Relaxed point defects in Sb3AsS6 (Pmc21)

Each is one defect in a periodic cell, named by the atoms that it adds and removes. Nearby atoms may have rearranged, and its site needn't be the most stable one. Unless it was free, the lattice is the bulk crystal's, which may come from another functional.

One interstitial S atom (As6S37Sb18, charge +3, atomic moments summing to 0.7 μB), loosely relaxed in r2SCAN+rVV10:
61
Lattice="0 -11.0605 0 -11.2973 0 0 0 0 -11.5285" pbc="T T T"
Sb -3.757 -10.129 -11.517
S -3.764 -4.217 -11.463
S -7.609 -4.172 -11.45
Sb -9.419 -2.268 -10.567
S -9.408 -8.787 -10.451
S -5.679 -8.881 -10.378
S -1.878 -8.853 -10.429
Sb -1.915 -2.436 -10.395
Sb -5.676 -2.494 -10.325
S -11.257 -0.689 -9.617
S -7.603 -0.724 -9.635
S -3.756 -0.733 -9.592
S -10.758 -4.322 -8.844
S -5.543 -6.134 -8.555
S -1.881 -6.165 -8.465
S -9.449 -5.89 -8.409
Sb -7.283 -7.968 -7.867
Sb -3.68 -7.924 -7.893
Sb -11.29 -8.104 -7.707
S -3.738 -3.527 -7.58
S -7.317 -3.557 -7.452
S -0.211 -3.537 -7.18
S -5.701 -9.558 -6.77
S -9.349 -9.637 -6.658
S -1.853 -9.628 -6.69
As -5.479 -4.773 -6.679
As -2.101 -4.925 -6.582
As -8.833 -4.917 -6.358
Sb -3.786 -1.055 -5.874
Sb -7.483 -0.963 -5.814
Sb -11.242 -0.721 -5.806
S -7.552 -6.662 -5.704
S -3.771 -6.925 -5.613
S -11.272 -6.922 -5.532
S -9.406 -2.146 -4.797
S -1.85 -2.109 -4.768
S -5.614 -2.253 -4.687
Sb -9.454 -8.662 -4.362
Sb -1.878 -8.488 -4.422
Sb -5.615 -8.806 -4.317
S -3.793 -10.425 -3.868
S -7.494 -10.486 -3.783
S -11.294 -10.355 -3.754
S -9.406 -4.957 -2.949
S -1.941 -4.959 -2.941
S -5.69 -4.947 -2.835
Sb -0.04 -3.134 -2.349
Sb -7.55 -3.125 -2.186
Sb -3.827 -3.106 -2.159
S -7.539 -7.575 -1.816
S -3.839 -7.567 -1.8
S -0.022 -7.559 -1.834
S -9.462 -1.305 -1.269
As -9.476 -6.246 -1.072
As -1.91 -6.212 -1.06
S -1.893 -1.404 -1.099
As -5.679 -6.303 -1.008
S -5.667 -1.452 -1.033
S -0.022 -4.205 -0.168
Sb -7.555 -10.009 -0.065
Sb -11.279 -10.053 -0.035

One interstitial S atom (As6S37Sb18, charge -1, atomic moments summing to 0.7 μB), relaxed in r2SCAN+rVV10:
61
Lattice="0 -11.0605 0 -11.2973 0 0 0 0 -11.5285" pbc="T T T"
S -3.775 -4.271 -11.458
S -0.052 -4.255 -11.486
S -7.505 -4.249 -11.484
S -9.399 -8.889 -10.503
S -5.642 -8.864 -10.463
S -1.851 -8.861 -10.474
Sb -9.44 -2.376 -10.43
Sb -5.672 -2.465 -10.315
Sb -1.903 -2.445 -10.323
S -7.536 -0.684 -9.695
S -0.025 -0.665 -9.716
S -3.775 -0.681 -9.598
S -5.552 -6.168 -8.465
S -1.935 -6.185 -8.465
S -9.366 -5.905 -8.543
Sb -3.767 -8.054 -7.802
Sb -11.255 -7.837 -7.775
Sb -7.553 -7.756 -7.812
S -9.491 -2.158 -7.712
S -0.371 -3.528 -7.569
S -3.717 -3.527 -7.534
S -7.047 -3.446 -7.517
As -9.381 -4.266 -6.844
S -9.407 -9.656 -6.669
S -5.698 -9.637 -6.711
S -1.794 -9.631 -6.691
As -5.473 -4.755 -6.639
As -2.018 -4.804 -6.637
Sb -7.543 -0.931 -5.719
Sb -3.764 -0.898 -5.704
Sb -0.029 -0.856 -5.681
S -3.757 -7.001 -5.568
S -11.258 -6.851 -5.541
S -7.547 -6.854 -5.542
S -5.608 -2.176 -4.607
S -1.927 -2.185 -4.606
S -9.422 -2.14 -4.548
Sb -9.407 -8.609 -4.426
Sb -5.684 -8.614 -4.429
Sb -1.859 -8.576 -4.423
S -3.756 -10.37 -3.776
S -7.525 -10.395 -3.749
S -0.002 -10.374 -3.713
S -9.433 -4.953 -2.855
S -5.661 -4.986 -2.879
S -1.919 -4.986 -2.882
Sb -3.791 -3.168 -2.153
Sb -7.551 -3.128 -2.16
Sb -0.03 -3.144 -2.163
S -7.57 -7.551 -1.821
S -3.794 -7.577 -1.804
S -0.015 -7.544 -1.819
S -9.426 -1.361 -1.213
S -5.643 -1.448 -1.055
S -1.92 -1.445 -1.06
As -9.454 -6.27 -1.005
As -5.688 -6.264 -1.013
As -1.93 -6.26 -1.01
Sb -11.288 -10.078 -0.133
Sb -7.509 -10.089 -0.105
Sb -3.749 -10.102 -0.026

Sb in place of one S atom (As6S35Sb19, charge +1), relaxed in r2SCAN+rVV10:
60
Lattice="0 -11.0605 0 -11.2973 0 0 0 0 -11.5285" pbc="T T T"
Sb -11.222 -10.284 -11.516
Sb -7.479 -10.148 -11.496
S -3.799 -4.09 -11.356
S -0.008 -4.188 -11.299
S -7.505 -4.142 -11.277
S -1.821 -8.825 -10.62
S -9.369 -8.913 -10.421
S -5.601 -8.833 -10.438
Sb -1.882 -2.474 -10.206
Sb -9.38 -2.443 -10.144
Sb -5.616 -2.411 -10.141
S -3.756 -0.619 -9.625
S -7.504 -0.643 -9.505
S -0.01 -0.647 -9.509
S -9.413 -6.116 -8.612
S -5.643 -6.101 -8.614
S -1.881 -6.111 -8.629
Sb -7.523 -7.919 -7.908
Sb -3.778 -7.923 -7.924
Sb 0 -7.945 -7.943
S -11.29 -3.513 -7.596
S -7.522 -3.514 -7.571
S -3.765 -3.504 -7.591
S -9.413 -9.666 -6.862
S -1.895 -9.671 -6.854
S -5.652 -9.623 -6.803
As -9.404 -4.793 -6.77
As -5.632 -4.799 -6.763
As -1.879 -4.796 -6.788
Sb -7.577 -1.002 -5.787
Sb -3.816 -0.983 -5.791
Sb -0.025 -1.012 -5.826
S -7.546 -6.855 -5.679
S -3.768 -6.857 -5.691
S -0.014 -6.898 -5.711
S -9.458 -2.246 -4.687
S -5.7 -2.243 -4.669
S -1.927 -2.231 -4.711
Sb -9.405 -8.69 -4.596
Sb -1.9 -8.673 -4.599
Sb -5.649 -8.633 -4.545
S -3.787 -10.402 -3.853
S -0.015 -10.423 -3.893
S -7.54 -10.405 -3.847
S -9.788 -5.387 -2.732
S -5.657 -4.876 -2.725
S -1.959 -4.861 -2.733
Sb -11.182 -7.425 -2.171
Sb -3.781 -3.1 -2.097
Sb -0.049 -3.138 -1.987
Sb -7.455 -3.021 -1.927
S -7.387 -7.585 -1.786
S -3.795 -7.513 -1.808
S -5.728 -1.427 -0.981
As -5.596 -6.291 -0.91
As -2.014 -6.234 -0.885
S -9.419 -1.387 -0.871
S -1.823 -1.393 -0.942
As -9.139 -6.495 -0.752
Sb -3.753 -10.069 -0.069

Sb in place of one S atom (As6S35Sb19, charge +3), loosely relaxed in r2SCAN+rVV10:
60
Lattice="0 -11.0605 0 -11.2973 0 0 0 0 -11.5285" pbc="T T T"
Sb -10.925 -10.65 -11.476
Sb -7.392 -10.125 -11.496
S -7.527 -4.404 -11.5
S -3.741 -4.162 -11.456
S -11.252 -4.274 -11.344
S -1.633 -8.908 -10.927
S -5.467 -8.862 -10.496
S -9.288 -9.016 -10.349
Sb -1.841 -2.659 -10.279
Sb -5.535 -2.276 -10.189
Sb -9.361 -2.59 -10.149
S -3.664 -0.635 -9.636
S -7.438 -0.67 -9.536
S -11.212 -0.855 -9.411
S -1.941 -6.071 -8.661
S -5.791 -6.142 -8.638
S -9.443 -6.103 -8.52
Sb -3.89 -7.892 -8.008
Sb -7.633 -7.949 -7.883
Sb -0.07 -7.919 -7.827
S -11.048 -3.462 -7.612
S -3.958 -3.494 -7.617
S -7.55 -3.423 -7.634
S -5.615 -9.579 -6.773
As -5.763 -4.72 -6.823
S -1.927 -9.607 -6.71
As -2.319 -4.973 -6.733
As -9.326 -4.695 -6.717
S -9.54 -9.534 -6.623
Sb -11.28 -1.408 -6.143
S -3.816 -6.569 -5.871
Sb -7.581 -0.866 -5.765
Sb -3.784 -0.899 -5.797
S -7.54 -6.851 -5.624
S -0.093 -6.774 -5.627
S -5.727 -2.178 -4.709
S -1.869 -2.169 -4.722
S -9.459 -2.07 -4.594
Sb -2.083 -8.51 -4.524
Sb -9.405 -8.235 -4.546
Sb -5.724 -8.772 -4.437
S -3.837 -10.447 -3.793
S -7.586 -10.301 -3.79
S -0.377 -9.801 -3.144
S -1.891 -4.929 -2.911
S -9.419 -5.101 -2.785
S -5.562 -4.925 -2.832
Sb -7.389 -3.201 -2.202
Sb -3.706 -3.088 -2.162
Sb -11.218 -3.218 -2.062
S -3.881 -7.566 -1.906
S -7.388 -7.53 -1.736
Sb -0.233 -8.028 -1.414
As -2.209 -6.222 -1.093
As -5.594 -6.308 -0.955
S -5.693 -1.49 -1.036
S -9.301 -1.528 -0.915
S -1.764 -1.462 -0.927
As -8.993 -6.108 -0.808
Sb -3.698 -10.206 -0.189

Sb in place of one S atom (As6S35Sb19, charge +5), loosely relaxed in r2SCAN+rVV10:
60
Lattice="0 -11.0605 0 -11.2973 0 0 0 0 -11.5285" pbc="T T T"
S -7.461 -4.447 -11.388
S -0.025 -4.45 -11.372
S -3.752 -4.167 -11.275
S -5.566 -8.861 -10.459
S -1.894 -8.865 -10.463
S -9.377 -8.702 -10.534
Sb -5.566 -2.493 -10.216
Sb -1.936 -2.505 -10.211
Sb -9.393 -1.702 -10.161
Sb -9.384 -4.522 -9.561
S -3.746 -0.74 -9.551
S -7.468 -0.458 -9.454
S -0.024 -0.467 -9.456
S -5.743 -6.162 -8.573
S -1.821 -6.169 -8.581
Sb -3.794 -7.808 -8.083
Sb -0.084 -8.15 -7.731
Sb -7.495 -8.141 -7.716
S -3.788 -3.67 -7.493
S -11.026 -3.645 -7.543
S -7.679 -3.588 -7.538
S -1.919 -9.653 -6.841
S -5.651 -9.636 -6.825
S -9.438 -9.772 -6.64
As -5.547 -4.983 -6.632
As -2.059 -5.045 -6.617
As -9.369 -4.135 -6.081
S -3.766 -6.67 -5.812
Sb -3.796 -1.213 -5.843
Sb -7.445 -0.862 -5.849
Sb -0.149 -0.872 -5.84
S -11.278 -6.946 -5.6
S -7.601 -6.949 -5.585
S -5.719 -2.322 -4.724
S -1.883 -2.32 -4.706
S -9.443 -2.131 -4.74
Sb -1.885 -8.775 -4.454
Sb -9.453 -8.545 -4.467
Sb -5.713 -8.771 -4.428
S -3.795 -10.506 -3.946
S -7.504 -10.456 -3.803
S -0.082 -10.465 -3.807
S -9.412 -5.049 -2.868
S -5.604 -4.951 -2.754
S -1.902 -4.962 -2.743
Sb -0.009 -3.253 -2.051
Sb -7.497 -3.227 -2.043
Sb -3.747 -3.105 -2.041
S -7.434 -7.64 -1.852
S -3.763 -7.646 -1.901
S -0.117 -7.648 -1.849
As -9.42 -6.379 -1.068
As -5.59 -6.409 -0.984
As -1.949 -6.43 -0.969
S -9.399 -1.371 -0.985
S -5.706 -1.499 -0.933
S -1.797 -1.505 -0.92
Sb -11.263 -9.93 -0.13
Sb -7.499 -9.925 -0.128
Sb -3.738 -10.173 -0.045

Sb in place of one S atom (As6S35Sb19, charge -1), loosely relaxed in r2SCAN+rVV10:
60
Lattice="0 -11.0605 0 -11.2973 0 0 0 0 -11.5285" pbc="T T T"
Sb -7.515 -10.178 -11.491
Sb -3.749 -10.175 -11.497
S -7.473 -4.111 -11.358
S -3.833 -4.129 -11.36
S 0.001 -4.174 -11.325
S -5.632 -8.857 -10.463
S -1.864 -8.824 -10.454
S -9.391 -8.83 -10.441
Sb -5.642 -2.455 -10.22
Sb -9.46 -2.378 -10.147
Sb -1.829 -2.375 -10.144
S -7.549 -0.626 -9.497
S -3.734 -0.621 -9.501
S -0.001 -0.717 -9.418
S -9.403 -6.138 -8.581
S -5.633 -6.105 -8.614
S -1.863 -6.133 -8.58
Sb -11.279 -8 -7.922
Sb -7.523 -7.939 -7.905
Sb -3.751 -7.922 -7.913
S -11.273 -3.569 -7.555
S -7.523 -3.539 -7.571
S -3.722 -3.533 -7.576
S -9.398 -9.657 -6.839
S -1.884 -9.661 -6.838
S -5.644 -9.646 -6.783
As -5.626 -4.818 -6.753
As -9.366 -4.821 -6.735
As -1.884 -4.811 -6.736
Sb -0.012 -1.023 -5.9
Sb -7.544 -0.964 -5.809
Sb -3.793 -0.973 -5.817
S -11.292 -6.943 -5.66
S -7.516 -6.861 -5.678
S -3.773 -6.861 -5.681
S -9.434 -2.217 -4.721
S -5.672 -2.237 -4.731
S -1.902 -2.213 -4.727
Sb -1.864 -8.649 -4.553
Sb -5.655 -8.677 -4.51
Sb -9.445 -8.637 -4.544
S -0.004 -10.427 -3.937
S -7.529 -10.429 -3.837
S -3.779 -10.429 -3.846
S -5.662 -4.879 -2.802
S -9.367 -4.866 -2.742
S -1.943 -4.882 -2.745
Sb -0.012 -7.698 -2.024
Sb -7.557 -3.058 -2.045
Sb -3.774 -3.079 -2.049
Sb -0.02 -3.102 -2.001
S -7.491 -7.549 -1.843
S -3.85 -7.549 -1.842
As -5.666 -6.26 -0.995
As -9.261 -6.296 -0.949
As -2.07 -6.307 -0.948
S -9.435 -1.397 -0.916
S -1.878 -1.408 -0.919
S -5.641 -1.292 -0.882
Sb -11.276 -9.997 -0.109

Sb in place of one S atom (As6S35Sb19, charge +2, atomic moments summing to 0.6 μB), relaxed in r2SCAN+rVV10:
60
Lattice="0 -11.0605 0 -11.2973 0 0 0 0 -11.5285" pbc="T T T"
Sb -11.209 -10.304 -11.51
Sb -7.459 -10.134 -11.499
S -3.752 -4.161 -11.396
S -7.51 -4.194 -11.313
S 0.001 -4.171 -11.293
S -1.802 -8.836 -10.632
S -9.35 -8.948 -10.396
S -5.591 -8.819 -10.434
Sb -1.848 -2.498 -10.197
Sb -5.606 -2.383 -10.155
Sb -9.379 -2.473 -10.147
S -3.762 -0.631 -9.621
S -11.291 -0.681 -9.501
S -7.466 -0.66 -9.515
S -9.412 -6.101 -8.613
S -5.661 -6.106 -8.584
S -1.901 -6.098 -8.638
Sb -0.013 -7.909 -7.955
Sb -7.54 -7.921 -7.889
Sb -3.789 -7.922 -7.915
S -11.295 -3.512 -7.587
S -7.509 -3.506 -7.573
S -3.795 -3.505 -7.586
S -1.89 -9.661 -6.854
S -9.43 -9.655 -6.846
S -5.66 -9.615 -6.797
As -9.407 -4.788 -6.764
As -1.897 -4.798 -6.787
As -5.64 -4.783 -6.747
Sb -7.593 -1.002 -5.795
Sb -3.815 -0.974 -5.796
Sb -0.031 -1.037 -5.832
S -3.763 -6.862 -5.675
S -0.019 -6.872 -5.723
S -7.588 -6.873 -5.639
S -9.462 -2.257 -4.686
S -5.705 -2.209 -4.658
S -1.938 -2.239 -4.714
Sb -9.438 -8.698 -4.585
Sb -1.902 -8.68 -4.601
Sb -5.657 -8.619 -4.541
S -7.572 -10.38 -3.851
S -0.031 -10.441 -3.893
S -3.777 -10.387 -3.848
S -5.651 -4.874 -2.752
S -1.944 -4.847 -2.796
S -9.819 -5.417 -2.711
Sb -11.16 -7.459 -2.101
Sb -3.773 -3.103 -2.129
Sb -0.041 -3.103 -1.983
Sb -7.45 -3.031 -1.953
S -7.376 -7.566 -1.772
S -3.798 -7.496 -1.795
S -5.71 -1.451 -1.003
As -5.593 -6.252 -0.914
As -2.071 -6.177 -0.949
S -9.397 -1.397 -0.865
S -1.823 -1.399 -0.934
As -9.088 -6.46 -0.737
Sb -3.748 -10.072 -0.057

Sb in place of one S atom (As6S35Sb19, charge +4, atomic moments summing to 0.6 μB), loosely relaxed in r2SCAN+rVV10:
60
Lattice="0 -11.0605 0 -11.2973 0 0 0 0 -11.5285" pbc="T T T"
S -7.453 -4.385 -11.522
S -3.797 -4.202 -11.495
S -11.254 -4.276 -11.345
S -1.553 -8.938 -10.864
S -9.396 -9.045 -10.552
S -5.504 -8.89 -10.532
Sb -9.35 -2.635 -10.152
Sb -1.857 -2.648 -10.246
Sb -5.564 -2.209 -10.179
S -7.467 -0.632 -9.567
S -3.649 -0.613 -9.638
S -11.219 -0.911 -9.452
S -1.951 -6.107 -8.664
S -5.774 -6.199 -8.623
S -9.433 -6.127 -8.555
Sb -3.876 -7.953 -7.986
Sb -7.641 -7.983 -7.893
Sb -0.064 -7.942 -7.825
S -11.056 -3.499 -7.615
S -3.953 -3.529 -7.623
S -7.53 -3.446 -7.648
S -5.627 -9.599 -6.766
As -2.303 -4.984 -6.752
As -5.767 -4.738 -6.83
S -1.887 -9.603 -6.653
As -9.314 -4.735 -6.745
S -9.552 -9.574 -6.612
Sb -11.281 -1.433 -6.135
S -3.817 -6.619 -5.849
Sb -7.581 -0.869 -5.767
Sb -3.76 -0.888 -5.778
S -7.527 -6.875 -5.653
S -0.078 -6.756 -5.637
S -5.708 -2.171 -4.721
S -1.868 -2.195 -4.717
Sb -9.386 -8.247 -4.551
S -9.453 -2.095 -4.606
Sb -2.078 -8.39 -4.527
Sb -5.725 -8.778 -4.434
S -3.792 -10.407 -3.793
S -7.592 -10.312 -3.788
S -0.341 -9.589 -2.862
S -1.893 -4.961 -2.858
S -5.57 -4.94 -2.89
S -9.382 -5.061 -2.786
Sb -7.383 -3.193 -2.23
Sb -3.735 -3.094 -2.195
Sb -11.22 -3.225 -2.079
S -7.411 -7.526 -1.762
S -3.829 -7.544 -1.845
Sb -0.22 -7.808 -1.228
As -5.616 -6.287 -0.998
As -2.302 -6.074 -0.957
S -5.641 -1.453 -1.044
S -9.298 -1.565 -0.926
S -1.802 -1.498 -0.929
As -8.96 -6.06 -0.803
Sb -3.698 -10.176 -0.207
Sb -11.033 -10.778 -0.047
Sb -7.414 -10.139 -0.049

As in place of one S atom (As7S35Sb18, charge +1), loosely relaxed in r2SCAN+rVV10:
60
Lattice="0 -11.0605 0 -11.2973 0 0 0 0 -11.5285" pbc="T T T"
Sb -3.71 -10.089 -11.526
S -3.896 -4.488 -11.499
S -0.096 -4.122 -11.373
S -7.574 -4.244 -11.334
As -9.192 -8.753 -10.761
S -5.605 -8.923 -10.471
S -1.841 -8.82 -10.469
Sb -9.482 -2.55 -10.258
Sb -5.709 -2.556 -10.194
Sb -1.883 -2.256 -10.159
S -0.004 -0.601 -9.668
S -7.496 -0.802 -9.502
S -3.773 -0.624 -9.548
S -5.586 -6.068 -8.604
S -1.836 -6.075 -8.579
S -9.375 -6.031 -8.622
Sb -11.272 -7.858 -7.9
Sb -3.716 -7.903 -7.89
Sb -7.475 -7.838 -7.901
S -3.694 -3.462 -7.571
S -11.292 -3.446 -7.573
S -7.435 -3.473 -7.548
S -9.352 -9.614 -6.772
S -5.633 -9.551 -6.764
S -1.823 -9.563 -6.803
As -9.342 -4.77 -6.754
As -5.601 -4.749 -6.743
As -1.828 -4.71 -6.747
Sb -11.274 -0.935 -5.808
Sb -3.766 -0.942 -5.8
S -11.229 -6.8 -5.683
S -3.743 -6.838 -5.655
S -7.512 -6.73 -5.706
Sb -7.519 -0.91 -5.748
S -9.414 -2.186 -4.691
S -5.62 -2.185 -4.662
S -1.888 -2.149 -4.67
Sb -9.37 -8.635 -4.507
Sb -5.593 -8.57 -4.5
Sb -1.842 -8.556 -4.546
S -11.256 -10.344 -3.86
S -3.743 -10.308 -3.86
S -7.498 -10.371 -3.796
S -5.742 -5.097 -2.799
S -9.457 -5.008 -2.786
S -1.875 -4.973 -2.817
Sb -3.788 -3.233 -2.173
Sb -7.573 -3.205 -2.057
Sb -0.071 -3.116 -2.1
S -3.715 -7.558 -1.767
S -0.179 -7.57 -1.842
S -8.308 -7.925 -1.187
As -1.931 -6.337 -0.956
S -5.602 -1.593 -0.958
S -2.039 -1.561 -1.023
S -9.407 -1.463 -0.967
As -9.791 -6.197 -0.897
As -5.371 -6.136 -0.845
Sb -0.062 -10.066 -0.222
Sb -7.304 -10.467 -0.012

As in place of one S atom (As7S35Sb18, charge +3), relaxed in r2SCAN+rVV10:
60
Lattice="0 -11.0605 0 -11.2973 0 0 0 0 -11.5285" pbc="T T T"
Sb -7.514 -10.069 -11.512
Sb -3.715 -10.114 -11.526
S -7.546 -4.245 -11.443
S -3.753 -4.22 -11.412
S -9.384 -8.782 -10.44
S -5.591 -8.841 -10.395
S -1.854 -8.822 -10.438
Sb -9.395 -2.288 -10.353
Sb -5.644 -2.511 -10.318
Sb -1.891 -2.4 -10.297
S -7.531 -0.67 -9.569
S -3.749 -0.716 -9.571
S -11.284 -0.619 -9.568
As -10.612 -5.164 -8.803
S -5.736 -6.14 -8.559
S -1.532 -5.983 -8.551
Sb -3.874 -7.874 -7.999
Sb -7.469 -7.985 -7.764
Sb -11.276 -8.311 -7.637
S -7.569 -3.623 -7.561
S -3.864 -3.628 -7.568
S -10.915 -3.38 -7.499
S -5.577 -9.472 -6.884
S -1.904 -9.623 -6.732
As -5.75 -4.791 -6.668
S -9.366 -9.747 -6.587
As -2.19 -4.919 -6.585
As -9.383 -4.79 -6.549
Sb -3.789 -1.121 -5.879
S -3.569 -6.611 -5.83
Sb -7.487 -1.034 -5.844
Sb -0.004 -0.79 -5.702
S -7.566 -6.869 -5.589
S -11.246 -6.985 -5.539
S -5.65 -2.314 -4.717
S -1.892 -2.202 -4.739
S -9.379 -2.046 -4.641
Sb -1.825 -8.626 -4.357
Sb -9.368 -8.516 -4.367
Sb -5.615 -8.728 -4.345
S -7.372 -10.394 -3.858
S -3.776 -10.447 -3.937
S -0.051 -10.355 -3.707
S -9.417 -4.958 -2.91
S -1.917 -4.955 -2.895
S -5.641 -4.956 -2.844
Sb -0.023 -3.147 -2.206
Sb -7.528 -3.153 -2.122
Sb -3.789 -3.143 -2.115
S -7.511 -7.578 -1.819
S -3.798 -7.594 -1.812
S -0.038 -7.576 -1.829
As -9.44 -6.248 -1.057
S -9.42 -1.372 -1.099
As -5.654 -6.295 -1.012
As -1.892 -6.268 -1.041
S -5.668 -1.454 -1.01
S -1.86 -1.427 -1.022
Sb -11.262 -10.067 -0.016
S -0.019 -4.252 -0.034

As in place of one S atom (As7S35Sb18, charge +5), loosely relaxed in r2SCAN+rVV10:
60
Lattice="0 -11.0605 0 -11.2973 0 0 0 0 -11.5285" pbc="T T T"
S -11.285 -4.116 -11.353
S -9.439 -8.991 -10.624
S -5.646 -8.813 -10.536
S -1.808 -9.058 -10.449
As -0.885 -6.939 -10.435
Sb -9.407 -2.491 -10.222
Sb -1.791 -2.456 -10.236
Sb -5.607 -2.167 -10.047
S -11.271 -0.726 -9.595
S -7.488 -0.599 -9.597
S -3.754 -0.537 -9.556
S -2.284 -5.919 -9.041
S -9.377 -6.123 -8.681
S -5.613 -6.154 -8.608
Sb -7.486 -7.838 -7.985
Sb -3.858 -8.096 -7.862
Sb -11.152 -8.1 -7.722
S -11.27 -3.499 -7.68
S -7.442 -3.528 -7.587
S -3.753 -3.479 -7.624
As -1.782 -4.7 -6.965
S -1.803 -9.663 -6.764
S -9.413 -9.641 -6.814
S -5.673 -9.631 -6.829
As -9.339 -4.859 -6.807
As -5.596 -4.795 -6.762
Sb -7.549 -1.089 -5.853
Sb -3.735 -0.966 -5.78
S -3.709 -6.899 -5.709
S -7.556 -6.827 -5.722
S -0.031 -6.746 -5.739
Sb -11.291 -0.964 -5.702
S -9.396 -2.315 -4.709
S -1.891 -2.314 -4.717
S -5.645 -2.207 -4.693
Sb -5.627 -8.591 -4.574
Sb -9.37 -8.654 -4.499
Sb -1.894 -8.596 -4.521
S -7.548 -10.358 -3.945
S -11.266 -10.403 -3.777
S -3.742 -10.353 -3.845
S -5.655 -4.978 -2.927
S -9.442 -4.993 -2.84
S -1.78 -5.049 -2.849
Sb -7.499 -3.247 -2.298
Sb -3.787 -3.117 -2.222
Sb -11.272 -3.102 -2.107
S -3.838 -7.554 -1.795
S -7.506 -7.533 -1.824
As -5.72 -6.301 -1.026
As -2.39 -6.02 -0.98
S -5.597 -1.62 -0.978
S -9.373 -1.452 -0.971
S -1.929 -1.464 -0.989
As -9.079 -6.058 -0.88
Sb -11.142 -10.471 -0.202
Sb -7.486 -10.077 -0.142
Sb -3.862 -10.149 -0.126
S -7.624 -4.457 -0.027
S -3.691 -4.452 -0.048

As in place of one S atom (As7S35Sb18, charge -1), loosely relaxed in r2SCAN+rVV10:
60
Lattice="0 -11.0605 0 -11.2973 0 0 0 0 -11.5285" pbc="T T T"
Sb -7.519 -10.183 -11.498
Sb -3.742 -10.186 -11.504
S -7.48 -4.193 -11.382
S -3.825 -4.205 -11.384
S -0.004 -4.206 -11.355
S -5.628 -8.88 -10.46
S -9.399 -8.83 -10.457
S -1.855 -8.836 -10.462
Sb -5.64 -2.526 -10.264
Sb -9.471 -2.372 -10.177
Sb -1.82 -2.37 -10.171
S -7.548 -0.659 -9.522
S -3.739 -0.655 -9.521
S 0 -0.703 -9.519
S -9.406 -6.116 -8.56
S -5.633 -6.095 -8.586
S -1.865 -6.112 -8.563
Sb -11.286 -7.963 -7.879
Sb -7.523 -7.918 -7.877
Sb -3.75 -7.91 -7.879
S -7.518 -3.514 -7.561
S -3.73 -3.511 -7.564
S -11.273 -3.531 -7.548
S -9.4 -9.62 -6.781
S -5.644 -9.619 -6.756
S -1.887 -9.626 -6.782
As -9.371 -4.781 -6.724
As -5.627 -4.784 -6.734
As -1.88 -4.778 -6.725
Sb -0.015 -0.974 -5.862
Sb -7.547 -0.929 -5.788
Sb -3.788 -0.94 -5.795
S -7.519 -6.839 -5.655
S -3.771 -6.839 -5.656
S -11.293 -6.895 -5.631
S -9.438 -2.188 -4.708
S -5.671 -2.203 -4.708
S -1.896 -2.187 -4.708
Sb -9.443 -8.605 -4.489
Sb -5.653 -8.639 -4.481
Sb -1.865 -8.611 -4.499
S -0.005 -10.392 -3.892
S -7.531 -10.398 -3.817
S -3.777 -10.4 -3.827
S -9.403 -4.93 -2.79
S -5.661 -4.945 -2.835
S -1.906 -4.938 -2.785
Sb -7.571 -3.127 -2.065
Sb -3.764 -3.137 -2.067
As -0.011 -7.665 -1.964
Sb -0.012 -3.148 -2.037
S -7.536 -7.582 -1.837
S -3.801 -7.585 -1.834
As -1.954 -6.36 -0.987
As -9.369 -6.349 -0.99
As -5.663 -6.277 -1.006
S -1.892 -1.456 -0.959
S -9.415 -1.443 -0.956
S -5.647 -1.373 -0.928
Sb -11.278 -9.864 -0.231

As in place of one S atom (As7S35Sb18, charge +4, atomic moments summing to 0.6 μB), loosely relaxed in r2SCAN+rVV10:
60
Lattice="0 -11.0605 0 -11.2973 0 0 0 0 -11.5285" pbc="T T T"
S -0.004 -4.141 -11.425
S -9.431 -9.008 -10.6
S -5.643 -8.802 -10.517
S -1.814 -9.109 -10.323
As -0.871 -6.983 -10.309
Sb -9.437 -2.517 -10.258
Sb -1.815 -2.542 -10.293
Sb -5.607 -2.214 -10.086
S -0.001 -0.783 -9.595
S -7.486 -0.64 -9.589
S -3.769 -0.588 -9.572
S -2.279 -5.859 -8.996
S -9.382 -6.137 -8.633
S -5.613 -6.145 -8.573
Sb -7.475 -7.844 -7.949
Sb -3.831 -8.041 -7.842
Sb -11.121 -8.12 -7.704
S -11.274 -3.515 -7.647
S -7.456 -3.526 -7.574
S -3.756 -3.476 -7.576
As -1.793 -4.739 -6.901
S -5.647 -9.606 -6.817
As -9.341 -4.848 -6.772
S -9.363 -9.665 -6.75
S -1.818 -9.678 -6.714
As -5.597 -4.768 -6.732
Sb -7.549 -1.058 -5.842
Sb -3.755 -0.908 -5.812
S -3.704 -6.88 -5.672
S -7.556 -6.821 -5.7
S -0.017 -6.783 -5.695
Sb -11.29 -0.919 -5.748
S -1.9 -2.212 -4.75
S -9.407 -2.277 -4.722
S -5.649 -2.191 -4.694
Sb -9.344 -8.656 -4.459
Sb -5.623 -8.582 -4.547
Sb -1.89 -8.597 -4.49
S -7.519 -10.371 -3.905
S -11.257 -10.387 -3.782
S -3.766 -10.347 -3.838
S -1.854 -4.905 -3.056
S -9.458 -5.004 -2.865
S -5.673 -4.96 -2.946
Sb -7.495 -3.234 -2.291
Sb -3.786 -3.103 -2.291
Sb -0.004 -3.108 -2.178
S -3.89 -7.556 -1.882
S -7.507 -7.537 -1.828
As -2.28 -6.048 -1.157
As -5.69 -6.318 -1.06
S -5.626 -1.632 -0.988
S -1.937 -1.477 -1.014
S -9.387 -1.418 -0.969
As -9.087 -6.069 -0.909
Sb -11.157 -10.478 -0.16
S -3.618 -4.481 -0.159
Sb -7.477 -10.119 -0.11
Sb -3.834 -10.108 -0.087
S -7.648 -4.462 -0.042
